Relaxed point defects in BaTi4O9 (Pmmn)

Each is one defect in a periodic cell, named by the atoms that it adds and removes. Nearby atoms may have rearranged, and its site needn't be the most stable one. Unless it was free, the lattice is the bulk crystal's, which may come from another functional.

One interstitial Na atom (Ba8NaO72Ti32, charge +1), relaxed in r2SCAN:
113
Lattice="-7.5711 0 6.3231 7.5711 0 6.3231 0 14.571 0" pbc="T T T"
O 0.961 10.922 0.997
Ba 0.972 3.634 1.423
O -0.946 8.723 1.514
Ti 0.962 9.146 1.535
Ti 0.964 12.698 1.537
O -0.947 13.122 1.519
Ti -0.945 0.524 1.941
Ti -0.944 6.748 1.933
O 0.951 0.155 2.212
O 0.952 7.117 2.207
O -0.947 2.192 2.877
O 2.897 2.204 2.915
O -0.946 5.079 2.87
O 2.9 5.066 2.908
O -2.846 9.476 3.429
O 0.946 9.49 3.415
O -2.846 12.367 3.434
O 0.942 12.353 3.419
O -4.736 7.426 4.095
O -0.952 7.427 4.095
O 2.833 7.435 4.118
O -4.737 14.417 4.099
O -0.954 14.417 4.1
O 2.831 14.409 4.125
Ti -2.844 7.833 4.379
Ti 4.727 7.837 4.38
Ti 0.945 7.858 4.359
Ti -2.846 14.009 4.384
Ti 0.943 13.983 4.363
Ti 4.725 14.008 4.386
Ti -4.753 1.844 4.73
Ti -0.938 1.844 4.732
Ti -4.754 5.429 4.723
Ti -0.934 5.428 4.724
O 0.939 1.43 4.789
O 4.726 1.436 4.819
O -2.846 1.47 4.817
Ti 2.8 1.814 4.819
Ti 2.804 5.456 4.813
O -2.845 5.801 4.811
O 0.94 5.842 4.781
O 4.726 5.835 4.812
Ba -4.74 10.917 4.976
Ba -0.95 10.918 4.973
Ba 2.83 10.92 4.992
O -4.781 3.637 5.238
O -0.906 3.637 5.236
O 2.927 3.636 5.266
O -6.627 8.675 5.92
O -2.844 8.658 5.93
O 0.937 8.675 5.92
O 4.728 8.674 5.932
O -6.627 13.171 5.926
O -2.846 13.189 5.936
O 0.935 13.171 5.926
O 4.725 13.172 5.938
O -4.743 1.435 6.713
O -0.949 1.434 6.714
O 2.812 1.389 6.718
O 6.638 1.391 6.719
O -4.74 5.841 6.707
O -0.95 5.843 6.707
O 2.814 5.888 6.709
O 6.638 5.888 6.71
Ba -2.844 3.649 7.087
O -2.844 10.922 7.321
O 0.913 10.922 7.318
O 4.728 10.922 7.336
Ba 0.899 3.635 7.746
Ba 4.728 3.633 7.684
O -4.734 8.71 7.833
O -0.956 8.711 7.835
O 2.828 8.723 7.835
O -4.735 13.133 7.84
O -0.958 13.132 7.841
O 2.826 13.12 7.842
Ti -2.846 9.148 7.878
Ti 0.917 9.146 7.857
Ti 4.726 9.146 7.872
Ti -2.845 12.694 7.884
Ti 0.916 12.697 7.86
Ti 4.726 12.697 7.877
Ti 2.825 0.523 8.263
Ti -4.722 0.581 8.261
Ti -0.97 0.582 8.262
Ti -4.723 6.693 8.256
Ti -0.968 6.693 8.256
Ti 2.826 6.749 8.256
O -2.846 0.141 8.536
O 4.725 0.15 8.527
O 0.928 0.154 8.535
O -2.845 7.131 8.53
O 0.93 7.117 8.529
O 4.726 7.123 8.523
O -1.019 2.204 9.239
O 2.826 2.193 9.199
O -1.02 5.067 9.232
O 2.827 5.078 9.193
O 0.939 9.49 9.737
O 0.938 12.352 9.742
O -2.846 9.485 9.75
O -2.847 12.359 9.755
Na -2.845 3.631 10.029
O -0.951 7.437 10.441
O -0.951 14.407 10.449
Ti 0.937 7.859 10.682
Ti 0.937 13.983 10.686
O 0.941 1.429 11.111
Ti -0.919 1.812 11.144
Ti -0.921 5.456 11.136
O 0.942 5.842 11.104
Ba -0.949 10.92 11.312
O -1.042 3.636 11.59

One interstitial Na atom (Ba8NaO72Ti32, charge -1), loosely relaxed in r2SCAN:
113
Lattice="-7.5711 0 6.3231 7.5711 0 6.3231 0 14.571 0" pbc="T T T"
O 0.985 10.938 1.013
Ba 0.958 3.625 1.31
O -0.936 8.763 1.459
Ti 0.961 9.162 1.55
O -0.948 13.111 1.527
Ti 0.936 12.707 1.575
Ti -0.953 6.762 1.935
Ti -0.958 0.546 1.958
O 0.932 0.154 2.229
O 0.925 7.148 2.221
O -0.963 2.203 2.906
O 2.811 2.208 2.923
O 2.802 5.04 2.94
O -0.933 5.08 2.866
O -2.844 9.588 3.317
O 0.964 9.495 3.427
O -2.844 12.363 3.434
O 0.948 12.366 3.448
O 2.816 7.415 4.123
O -4.722 7.457 4.092
O -0.971 7.456 4.09
O -4.74 14.412 4.127
O -0.953 14.416 4.129
O 2.83 14.429 4.124
Ti -2.847 7.981 4.19
Ti 4.724 7.791 4.343
Ti 0.919 7.846 4.389
Ti -2.847 14.014 4.392
Ti 0.94 14.022 4.401
Ti 4.724 14.041 4.402
Ti -4.749 5.388 4.727
Ti -0.944 5.387 4.73
O -2.848 5.815 4.695
O -2.847 1.432 4.835
O 0.93 1.445 4.839
O 4.726 1.477 4.811
Ti -4.737 1.858 4.781
Ti -0.958 1.86 4.782
Ti 2.824 1.866 4.794
Ti 2.819 5.409 4.813
O 0.917 5.846 4.826
O 4.725 5.818 4.834
Ba 2.826 10.933 4.996
Ba -4.736 10.958 5.021
Ba -0.962 10.956 5.019
O -4.749 3.637 5.308
O -0.948 3.639 5.323
O 2.812 3.635 5.374
O -2.846 8.798 5.802
O -6.591 8.709 5.924
O 0.895 8.702 5.926
O 4.725 8.674 5.886
O -6.631 13.175 5.945
O -2.847 13.174 5.942
O 0.937 13.184 5.948
O 4.724 13.247 5.963
Na -2.852 6.791 6.519
O -4.737 1.421 6.745
O -0.954 1.419 6.746
O 2.839 1.369 6.726
O 6.611 1.38 6.729
O 2.819 5.915 6.714
O 6.63 5.904 6.718
O -4.747 5.866 6.768
O -0.95 5.872 6.765
O 4.731 10.956 7.232
O 0.892 10.939 7.323
O -2.849 10.965 7.35
Ba 0.948 3.629 7.637
Ba 4.715 3.635 7.68
Ti 4.726 9.17 7.749
Ba -2.86 3.517 7.767
O -4.702 8.695 7.816
O -0.993 8.7 7.817
O 2.815 8.767 7.782
O -4.737 13.148 7.845
O -0.958 13.145 7.845
O 2.828 13.104 7.85
Ti -2.847 9.229 7.92
Ti 0.918 9.164 7.873
Ti 0.943 12.704 7.897
Ti 4.726 12.7 7.888
Ti -2.847 12.75 7.902
Ti -0.937 0.55 8.283
Ti 2.836 0.541 8.28
Ti -4.756 0.553 8.283
Ti 2.83 6.767 8.254
Ti -4.802 6.703 8.365
Ti -0.894 6.705 8.365
O -2.846 0.18 8.545
O 0.951 7.153 8.546
O 4.725 7.189 8.497
O 4.725 0.142 8.557
O 0.945 0.15 8.553
O -2.847 7.108 8.607
O -0.931 2.209 9.242
O 2.841 2.197 9.228
O 2.811 5.085 9.189
O -0.922 5.041 9.258
O 0.915 9.498 9.747
O -2.849 9.51 9.761
O -2.848 12.384 9.775
O 0.927 12.363 9.768
O -0.938 7.419 10.446
O -0.952 14.426 10.448
Ti 0.96 7.849 10.711
Ti 0.937 14.018 10.723
Ti -0.946 1.866 11.116
Ti -0.941 5.412 11.137
O 0.948 1.437 11.163
O 0.959 5.854 11.152
Ba -0.946 10.936 11.315
O -0.929 3.636 11.691

One interstitial Na atom (Ba8NaO72Ti32, atomic moments summing to 0.9 μB), loosely relaxed in r2SCAN:
113
Lattice="-7.5711 0 6.3231 7.5711 0 6.3231 0 14.571 0" pbc="T T T"
O 0.979 10.941 1.012
Ba 0.937 3.639 1.313
O -0.938 8.759 1.469
O -0.949 13.118 1.54
Ti 0.96 9.163 1.553
Ti 0.934 12.704 1.577
Ti -0.953 6.759 1.931
Ti -0.959 0.553 1.955
O 0.932 0.156 2.229
O 0.924 7.149 2.223
O -0.962 2.201 2.907
O 2.812 2.207 2.918
O 2.803 5.041 2.935
O -0.931 5.081 2.868
O -2.845 9.586 3.322
O 0.96 9.495 3.428
O -2.845 12.369 3.433
O 0.947 12.368 3.448
O 2.817 7.419 4.12
O -4.722 7.455 4.091
O -0.971 7.454 4.091
O -4.74 14.414 4.126
O -0.953 14.416 4.127
O 2.829 14.427 4.122
Ti -2.847 7.981 4.195
Ti 4.724 7.791 4.347
Ti 0.918 7.847 4.392
Ti -2.847 14.012 4.396
Ti 0.94 14.018 4.405
Ti 4.723 14.036 4.406
Ti -4.749 5.387 4.723
Ti -0.944 5.386 4.725
O -2.848 5.806 4.692
O -2.847 1.434 4.823
O 0.932 1.441 4.828
O 4.725 1.472 4.801
Ti -4.737 1.862 4.778
Ti -0.957 1.864 4.779
Ti 2.825 1.87 4.79
Ti 2.819 5.409 4.81
O 0.92 5.848 4.822
O 4.725 5.821 4.825
Ba 2.842 10.925 4.985
Ba -4.724 10.95 5.015
Ba -0.969 10.951 5.013
O -4.752 3.635 5.313
O -0.942 3.635 5.32
O 2.811 3.632 5.368
O -2.846 8.788 5.809
O -6.593 8.708 5.928
O 0.898 8.703 5.929
O 4.725 8.671 5.891
O -2.847 13.181 5.948
O -6.631 13.18 5.951
O 0.938 13.185 5.953
O 4.723 13.25 5.968
Na -2.85 6.778 6.517
O -4.737 1.415 6.74
O -0.955 1.41 6.739
O 2.839 1.371 6.721
O 6.611 1.374 6.722
O 2.823 5.911 6.711
O 6.626 5.908 6.712
O -4.751 5.87 6.765
O -0.943 5.877 6.762
O 4.728 10.958 7.242
O 0.898 10.941 7.328
O -2.848 10.964 7.352
Ba 0.932 3.638 7.641
Ba 4.731 3.645 7.68
Ba -2.84 3.526 7.772
O -4.706 8.699 7.824
O -0.988 8.703 7.825
O 2.816 8.762 7.791
Ti 4.726 9.171 7.752
Ti -2.847 9.225 7.923
Ti 0.919 9.164 7.876
Ti -2.847 12.743 7.903
Ti 0.944 12.703 7.9
Ti 4.725 12.699 7.889
O -4.738 13.148 7.858
O -0.957 13.148 7.86
O 2.828 13.114 7.864
Ti -4.756 0.555 8.281
Ti -0.937 0.555 8.28
Ti 2.836 0.55 8.277
Ti 2.831 6.763 8.252
Ti -4.804 6.701 8.362
Ti -0.891 6.702 8.362
O -2.846 0.179 8.545
O 0.953 7.152 8.547
O 4.724 7.186 8.501
O 4.724 0.148 8.557
O 0.946 0.154 8.553
O -2.847 7.109 8.603
O -0.933 2.205 9.242
O 2.84 2.199 9.228
O 2.809 5.083 9.189
O -0.923 5.044 9.259
O 0.919 9.497 9.75
O -2.848 9.506 9.759
O -2.848 12.386 9.773
O 0.929 12.367 9.77
O -0.939 7.421 10.444
O -0.952 14.425 10.447
Ti 0.96 7.849 10.715
Ti 0.937 14.017 10.727
Ti -0.948 1.87 11.113
Ti -0.941 5.411 11.134
O 0.958 5.852 11.146
O 0.946 1.438 11.152
Ba -0.965 10.926 11.307
O -0.931 3.633 11.686
